Relaxed structures from a DFT study of interstitial F in amorphous In-Ga-Zn oxide (In:Ga:Zn = 3:2:1)

They can include metastable forms and reference structures, such as a clean host or a free molecule. Learned potentials proposed many of the starting structures, and made any amorphous part.

A periodic cell (FGa24In36O102Zn12, charge -1), relaxed in r2SCAN:
175
Lattice="13.0886 0 0 0 13.0886 0 0 0 13.0886" pbc="T T T"
O 8.322 9.957 0.007
O 2.86 0.668 0.068
O 5.171 2.95 0.131
O 3.045 10.838 0.191
Ga 7.562 8.304 0.345
O 3.766 5.391 0.403
O 10.654 0.421 0.473
In 12.62 7.332 0.568
O 3.253 8.161 0.631
O 0.136 1.271 0.834
O 10.779 8.332 0.868
O 7.939 4.708 1.145
O 11.685 5.392 1.114
In 7.163 11.535 1.09
O 0.499 9.19 1.216
O 5.477 10.336 1.161
Ga 1.87 1.566 1.338
Ga 8.436 2.899 1.389
O 10.241 3.17 1.417
Zn 4.727 6.898 1.375
O 5.667 0.123 1.481
In 3.736 12.273 1.537
Zn 11.605 1.88 1.786
In 4.327 3.894 1.786
In 0.753 4.733 1.802
O 11.012 10.922 1.793
O 2.242 3.294 1.881
O 7.661 7.783 2.119
Zn 2.148 8.371 2.248
Zn 10.217 12.576 2.288
O 5.599 5.5 2.378
O 0.921 6.708 2.413
Ga 7.424 5.874 2.598
O 8.408 11.942 2.645
O 2.621 0.597 2.707
In 9.744 8.13 2.7
In 12.624 10.123 2.83
In 10.681 4.574 2.904
Zn 5.028 9.612 2.94
O 7.766 2.282 2.981
O 12.552 3.481 2.959
Zn 6.081 1.292 3.061
O 9.348 6.112 3.164
O 4.052 7.961 3.173
O 11.378 0.681 3.305
O 3.793 11.125 3.324
O 4.676 2.676 3.567
O 1.212 9.077 3.846
O 0.542 11.737 3.757
O 11.232 8.996 3.925
F 11.851 5.934 4.118
Ga 12.88 0.233 4.185
O 6.36 10.4 4.172
O 7.214 5.352 4.415
Ga 7.759 12.007 4.382
O 6.114 12.99 4.404
In 3.039 1.535 4.541
In 0.604 7.017 4.495
Ga 0.119 3.418 4.658
O 9.764 3.677 4.7
In 2.197 10.754 4.742
O 0.873 1.687 4.757
Ga 8.513 2.234 4.796
O 1.21 4.869 4.817
O 8.815 8.192 4.818
O 8.896 0.375 4.91
In 5.703 4.059 4.945
O 4.008 5.319 4.879
Ga 3.972 7.213 4.856
Ga 4.907 11.657 4.951
In 8.87 6.098 5.345
O 3.291 12.734 5.442
In 7.015 8.972 5.505
O 6.811 2.409 5.574
In 10.285 9.507 5.696
O 8.54 10.873 5.729
O 2.37 7.363 5.771
O 5.513 7.506 5.8
O 4.039 10.195 5.819
Ga 2.665 4.675 5.943
O 12.299 0.035 5.978
O 2.908 2.846 6.246
O 12.301 3.276 6.252
O 12.754 7.565 6.255
In 10.254 0.101 6.45
Zn 6.012 0.982 6.589
Ga 10.531 3.69 6.592
O 10.375 5.532 6.613
O 1.085 10.487 6.563
O 9.462 2.187 6.732
O 11.131 10.994 6.843
O 5.981 12.123 6.867
O 5.76 4.59 7.064
O 7.833 6.811 7.135
In 0.17 1.62 7.166
Ga 6.058 6.41 7.213
Ga 12.877 11.643 7.167
In 1.268 8.541 7.258
Ga 11.477 6.83 7.358
Zn 3.045 12.545 7.378
O 10.304 8.294 7.502
O 6.776 9.45 7.534
Zn 5.006 10.283 7.487
O 2.447 5.093 7.721
O 4.217 1 7.823
In 7.793 11.371 7.767
O 1.158 12.918 7.803
O 9.167 12.931 8.207
O 11.62 1.105 8.386
O 6.662 1.707 8.459
Zn 0.656 4.795 8.528
In 3.015 2.583 8.572
Ga 6.157 3.55 8.573
In 8.291 8.21 8.643
In 8.75 1.992 8.735
O 0.874 2.889 8.722
O 12.246 5.92 8.729
O 3.902 11.284 8.747
O 10.467 3.689 8.789
O 5.341 6.935 8.801
O 2.737 8.455 8.767
O 12.909 8.636 8.854
In 11.149 9.703 9.003
O 9.109 10.201 9.046
In 3.31 6.41 9.062
O 12.316 11.5 9.075
O 7.849 3.953 9.192
In 5.323 0.004 9.314
O 4.585 3.701 9.524
O 6.809 11.745 9.61
Ga 9.362 4.864 9.709
O 9.413 6.699 9.758
Ga 3.188 9.939 9.848
In 10.7 12.72 9.763
O 2.456 0.887 9.998
In 11.733 2.446 10.02
In 0.926 12.578 9.951
O 1.476 5.743 10.209
In 12.996 7.173 10.302
O 9.789 1.434 10.508
O 7.426 8.681 10.532
O 1.757 10.796 10.612
In 5.788 7.455 10.882
O 12.502 0.591 10.994
O 3.977 6.345 11.02
In 7.993 10.748 10.993
O 4.952 0.96 11.117
O 10.786 9.047 11.085
O 4.365 9.272 11.106
Ga 9.957 7.444 11.402
O 9.875 11.723 11.423
O 2.765 3.247 11.541
Zn 1.12 4.179 11.503
O 6.489 5.403 11.483
Ga 3.209 1.455 11.557
O 12.337 3.638 11.578
O 9.536 4.565 11.631
In 4.631 4.351 11.694
O 11.555 6.508 11.757
O 0.882 8.103 11.933
Zn 9.175 0.561 12.254
In 2.483 6.718 12.394
O 7.398 12.493 12.355
Ga 11.214 4.77 12.507
Ga 7.986 5.242 12.474
O 12.626 11.382 12.548
O 8.621 7.017 12.591
In 1.214 10.15 12.555
Ga 12.308 0.088 12.793
In 6.159 1.158 12.77
In 10.715 10.299 12.905
O 8.02 2.014 12.966
O 0.89 5.516 12.97
O 5.803 7.962 13.008
Ga 4.374 9.497 12.968

A periodic cell (FGa24In36O102Zn12, charge -1), relaxed in HSE06:
175
Lattice="13.0886 0 0 0 13.0886 0 0 0 13.0886" pbc="T T T"
O 8.304 9.957 0.014
O 2.854 0.671 0.062
O 5.182 2.959 0.112
O 3.016 10.829 0.207
O 3.773 5.393 0.395
Ga 7.555 8.307 0.355
O 10.64 0.402 0.493
In 12.625 7.337 0.56
O 3.246 8.158 0.629
O 0.135 1.222 0.873
O 10.78 8.321 0.872
O 11.696 5.421 1.122
In 7.141 11.537 1.083
O 7.959 4.709 1.161
O 0.482 9.178 1.217
O 5.462 10.343 1.152
Ga 1.871 1.566 1.337
Ga 8.456 2.898 1.371
O 10.259 3.182 1.407
Zn 4.73 6.897 1.375
O 5.644 0.118 1.456
In 3.717 12.279 1.523
Zn 11.605 1.869 1.809
O 2.252 3.301 1.844
In 4.342 3.897 1.764
In 0.777 4.743 1.8
O 11.008 10.907 1.801
O 7.689 7.763 2.117
Zn 2.138 8.37 2.247
Zn 10.205 12.556 2.302
O 5.615 5.496 2.364
O 0.939 6.698 2.429
Ga 7.434 5.862 2.611
O 8.377 11.926 2.639
O 2.653 0.614 2.696
In 9.753 8.113 2.699
In 12.614 10.119 2.838
O 7.763 2.246 2.935
O 12.575 3.5 2.948
In 10.704 4.593 2.882
Zn 5.008 9.634 2.934
Zn 6.059 1.288 3.037
O 9.367 6.113 3.206
O 4.065 7.97 3.17
O 11.379 0.66 3.323
O 3.76 11.136 3.319
O 4.687 2.698 3.545
O 1.191 9.089 3.834
O 0.511 11.732 3.8
O 11.197 9.006 3.924
F 11.888 5.908 4.128
Ga 12.887 0.25 4.213
O 6.336 10.413 4.174
O 7.238 5.315 4.418
Ga 7.718 11.991 4.37
O 6.085 12.991 4.398
In 3.059 1.545 4.533
In 0.643 7.004 4.503
Ga 0.172 3.412 4.637
O 9.79 3.584 4.594
O 0.913 1.693 4.716
Ga 8.489 2.202 4.725
O 1.261 4.858 4.814
O 8.78 8.213 4.832
In 2.173 10.743 4.75
O 8.863 0.361 4.887
O 4.046 5.356 4.89
Ga 3.993 7.238 4.857
Ga 4.859 11.679 4.918
In 5.7 4.058 4.959
In 8.824 6.161 5.373
O 3.28 12.755 5.447
O 6.824 2.411 5.549
In 6.999 9.018 5.518
O 2.384 7.447 5.733
In 10.263 9.511 5.694
O 8.522 10.876 5.722
O 5.535 7.525 5.805
O 4.029 10.237 5.824
Ga 2.714 4.677 5.941
O 12.292 0.116 6.014
O 3.063 2.875 6.21
O 12.321 3.274 6.213
O 12.785 7.514 6.262
In 10.229 0.055 6.383
Ga 10.537 3.664 6.369
Zn 6.046 0.987 6.596
O 10.351 5.491 6.565
O 1.058 10.477 6.564
O 9.521 2.18 6.718
O 11.124 11.058 6.716
O 6.025 12.139 6.897
O 5.793 4.604 7.068
In 0.11 1.64 7.248
Ga 6.053 6.426 7.229
O 7.831 6.817 7.173
Ga 12.859 11.653 7.151
Ga 11.473 6.788 7.327
In 1.256 8.538 7.261
Zn 3.031 12.548 7.391
O 10.336 8.285 7.483
O 6.79 9.467 7.54
Zn 5.024 10.335 7.482
O 2.445 5.233 7.661
O 4.243 0.968 7.845
In 7.818 11.377 7.776
O 1.133 12.908 7.814
O 9.198 12.939 8.17
O 6.702 1.72 8.443
O 11.657 1.137 8.526
Zn 0.689 4.811 8.483
In 3.07 2.541 8.561
O 1.019 2.926 8.597
Ga 6.172 3.553 8.573
In 8.796 2.034 8.709
O 12.248 5.904 8.706
In 8.29 8.219 8.656
O 5.329 6.947 8.811
O 2.715 8.478 8.77
O 3.911 11.289 8.764
O 10.436 3.656 8.936
O 12.914 8.615 8.877
In 11.159 9.655 9.049
O 9.138 10.185 9.029
O 12.265 11.478 9.041
In 3.3 6.452 9.065
O 7.835 3.964 9.221
In 5.369 13.086 9.314
O 4.596 3.676 9.515
O 6.851 11.75 9.618
Ga 9.34 4.868 9.755
O 9.402 6.704 9.774
In 10.668 12.695 9.754
Ga 3.169 9.959 9.854
In 0.885 12.587 9.948
O 2.416 0.887 10.006
In 11.607 2.414 10.181
O 1.471 5.727 10.199
In 12.998 7.134 10.297
O 9.724 1.37 10.522
O 7.399 8.697 10.518
O 1.733 10.815 10.617
In 5.775 7.462 10.891
O 12.478 0.55 11.046
O 3.963 6.349 11.015
In 7.994 10.735 11.005
O 4.946 0.934 11.112
O 10.77 9.035 11.105
O 4.336 9.277 11.115
Ga 9.959 7.428 11.416
O 9.87 11.687 11.42
Ga 3.202 1.443 11.545
O 2.775 3.24 11.546
Zn 1.128 4.179 11.507
O 6.47 5.42 11.509
O 12.34 3.619 11.649
In 4.621 4.353 11.684
O 9.525 4.589 11.681
O 11.559 6.498 11.754
O 0.878 8.09 11.927
Zn 9.154 0.524 12.274
In 2.487 6.721 12.4
O 7.385 12.484 12.361
Ga 11.211 4.777 12.535
Ga 7.967 5.261 12.498
O 8.605 7.031 12.588
In 1.2 10.136 12.552
O 12.609 11.344 12.582
Ga 12.298 0.046 12.836
In 6.151 1.16 12.758
In 10.706 10.283 12.92
O 8.009 1.999 12.973
O 0.899 5.526 12.977
O 5.8 7.975 13.009
Ga 4.354 9.501 12.97
